Relaxed crystal structures

Bi4Se2S (R-3m), relaxed in optB86b-vdW:
{"group": "R-3m", "cell": {"a": 4.253, "c": 39.854}, "sites": [["Bi", "6c", 0, 0, 0.1444], ["Bi", "6c", 0, 0, 0.2902], ["Se", "6c", 0, 0, 0.4154], ["S", "3a", 0, 0, 0]]}

Bi4Te3 (R-3m), relaxed in optB86b-vdW:
{"group": "R-3m", "cell": {"a": 4.471, "c": 41.933}, "sites": [["Bi", "6c", 0, 0, 0.1467], ["Bi", "6c", 0, 0, 0.2858], ["Te", "6c", 0, 0, 0.4219], ["Te", "3a", 0, 0, 0]]}

SrAg4Bi2 (R-3m), relaxed in optB86b-vdW:
{"group": "R-3m", "cell": {"a": 4.831, "c": 25.096}, "sites": [["Sr", "3a", 0, 0, 0], ["Bi", "6c", 0, 0, 0.2585], ["Ag", "6c", 0, 0, 0.4409], ["Ag", "6c", 0, 0, 0.142]]}

Bi4Po3 (R-3m), relaxed in optB86b-vdW:
{"group": "R-3m", "cell": {"a": 4.535, "c": 42.619}, "sites": [["Bi", "6c", 0, 0, 0.1472], ["Bi", "6c", 0, 0, 0.2852], ["Po", "6c", 0, 0, 0.4238], ["Po", "3a", 0, 0, 0]]}

Bi4Te2S (R-3m), relaxed in optB86b-vdW:
{"group": "R-3m", "cell": {"a": 4.372, "c": 41.215}, "sites": [["Bi", "6c", 0, 0, 0.146], ["Bi", "6c", 0, 0, 0.2932], ["Te", "6c", 0, 0, 0.4161], ["S", "3a", 0, 0, 0]]}

Mg3Bi4 (R-3m), relaxed in optB86b-vdW:
{"group": "R-3m", "cell": {"a": 4.657, "c": 37.719}, "sites": [["Mg", "3a", 0, 0, 0], ["Bi", "6c", 0, 0, 0.378], ["Mg", "6c", 0, 0, 0.2654], ["Bi", "6c", 0, 0, 0.1862]]}

Bi4Po2S (R-3m), relaxed in optB86b-vdW:
{"group": "R-3m", "cell": {"a": 4.403, "c": 41.91}, "sites": [["Bi", "6c", 0, 0, 0.1463], ["Bi", "6c", 0, 0, 0.2943], ["Po", "6c", 0, 0, 0.4164], ["S", "3a", 0, 0, 0]]}

Sn4Sb2Te (R-3m), relaxed in optB86b-vdW:
{"group": "R-3m", "cell": {"a": 4.421, "c": 37.628}, "sites": [["Sn", "6c", 0, 0, 0.1397], ["Sn", "6c", 0, 0, 0.284], ["Sb", "6c", 0, 0, 0.4312], ["Te", "3a", 0, 0, 0]]}

Sn4Sb2Te (R-3m), relaxed in r2SCAN:
{"group": "R-3m", "cell": {"a": 4.421, "c": 37.764}, "sites": [["Sn", "6c", 0, 0, 0.1392], ["Sn", "6c", 0, 0, 0.2841], ["Sb", "6c", 0, 0, 0.4312], ["Te", "3a", 0, 0, 0]]}

Pb4Bi2Te (R-3m), relaxed in r2SCAN+rVV10:
{"group": "R-3m", "cell": {"a": 4.643, "c": 38.477}, "sites": [["Pb", "6c", 0, 0, 0.1381], ["Pb", "6c", 0, 0, 0.2863], ["Bi", "6c", 0, 0, 0.4302], ["Te", "3a", 0, 0, 0]]}

Tl2Pb2Te3 (R-3m), relaxed in optB86b-vdW:
{"group": "R-3m", "cell": {"a": 4.665, "c": 38.844}, "sites": [["Tl", "6c", 0, 0, 0.1393], ["Pb", "6c", 0, 0, 0.2863], ["Te", "6c", 0, 0, 0.4278], ["Te", "3a", 0, 0, 0]]}
